Relaxed surfaces of U4Tc7Ge6 (Im-3m)

Miller indices refer to the conventional cell with roughly a = 8.3 Å. A slab's termination, or an adsorbate's site, needn't be the most stable one. Unless it was free, the lattice is the bulk crystal's, which may come from another functional.

A (211) slab with N added as an adsorbate (18 Ge, 1 N, 21 Tc and 12 U atoms, net moment 4.7 μB), relaxed in RPBE with the first 35 atoms held:
52
Lattice="7.2564 0 0 0 11.8497 0 0 0 25.6822" pbc="T T F"
U 3.732 3.221 6.812
Ge 4.067 6.164 6.847
Ge 6.466 1.795 6.93
Ge 6.093 9.824 7.068
Tc 5.871 4.231 7.277
Tc 6.59 7.175 7.438
Tc 1.19 2.848 8.126
U 1.162 5.972 8.104
Tc 1.156 9.323 8.111
Tc 5.109 0.012 8.168
U 1.042 11.652 8.256
Tc 3.688 7.47 9.009
Ge 3.512 10.036 9.024
Tc 3.541 4.509 9.071
Ge 3.344 1.712 9.207
Ge 5.731 5.905 9.516
U 6.012 2.935 9.854
U 6.082 8.863 10.045
Ge 6.315 0.019 10.342
Ge 1.566 7.753 10.437
Ge 1.456 4.1 10.532
Tc 1.219 1.462 10.7
Tc 1.228 10.35 10.755
Tc 3.628 2.935 11.591
Tc 0 6.008 11.591
U 3.628 5.967 11.591
Tc 3.628 8.949 11.591
U 3.628 11.786 11.591
Tc 6.028 10.35 12.427
Tc 6.037 1.462 12.482
Ge 5.801 4.1 12.651
Ge 5.691 7.753 12.745
Ge 0.942 0.019 12.84
U 1.174 8.863 13.137
U 1.244 2.935 13.328
Ge 1.563 5.873 13.653
Ge 3.892 1.691 13.963
Tc 3.716 4.394 14.177
Tc 3.617 7.44 14.215
Ge 3.735 10.008 14.164
U 6.177 11.679 14.916
Tc 2.205 0.03 15.003
Tc 6.068 2.823 14.975
U 6.14 6.034 15.123
Tc 6.081 9.387 15.103
Tc 0.684 7.287 15.687
Tc 1.224 4.254 15.785
N 4.989 4.382 15.969
Ge 1.176 9.885 16.104
Ge 0.768 1.788 16.192
Ge 2.981 6.095 16.266
U 3.467 2.965 16.523

A (211) slab (18 Ge, 21 Tc and 12 U atoms, net moment 4.5 μB), relaxed in RPBE with the first 35 atoms held:
51
Lattice="7.2564 0 0 0 11.8497 0 0 0 25.6822" pbc="T T F"
U 3.732 3.221 6.812
Ge 4.067 6.164 6.847
Ge 6.466 1.795 6.93
Ge 6.093 9.824 7.068
Tc 5.871 4.231 7.277
Tc 6.59 7.175 7.438
Tc 1.19 2.848 8.126
U 1.162 5.972 8.104
Tc 1.156 9.323 8.111
Tc 5.109 0.012 8.168
U 1.042 11.652 8.256
Tc 3.688 7.47 9.009
Ge 3.512 10.036 9.024
Tc 3.541 4.509 9.071
Ge 3.344 1.712 9.207
Ge 5.731 5.905 9.516
U 6.012 2.935 9.854
U 6.082 8.863 10.045
Ge 6.315 0.019 10.342
Ge 1.566 7.753 10.437
Ge 1.456 4.1 10.532
Tc 1.219 1.462 10.7
Tc 1.228 10.35 10.755
Tc 3.628 2.935 11.591
Tc 0 6.008 11.591
U 3.628 5.967 11.591
Tc 3.628 8.949 11.591
U 3.628 11.786 11.591
Tc 6.028 10.35 12.427
Tc 6.037 1.462 12.482
Ge 5.801 4.1 12.651
Ge 5.691 7.753 12.745
Ge 0.942 0.019 12.84
U 1.174 8.863 13.137
U 1.244 2.935 13.328
Ge 1.528 5.905 13.665
Ge 3.911 1.712 13.977
Tc 3.717 4.507 14.114
Tc 3.572 7.469 14.174
Ge 3.746 10.036 14.157
U 6.214 11.655 14.925
Tc 2.146 0.009 15.015
Tc 6.071 2.845 15.054
U 6.091 5.971 15.076
Tc 6.1 9.32 15.068
Tc 0.666 7.175 15.741
Tc 1.373 4.232 15.893
Ge 1.161 9.823 16.112
Ge 0.789 1.795 16.256
Ge 3.183 6.16 16.335
U 3.521 3.218 16.375
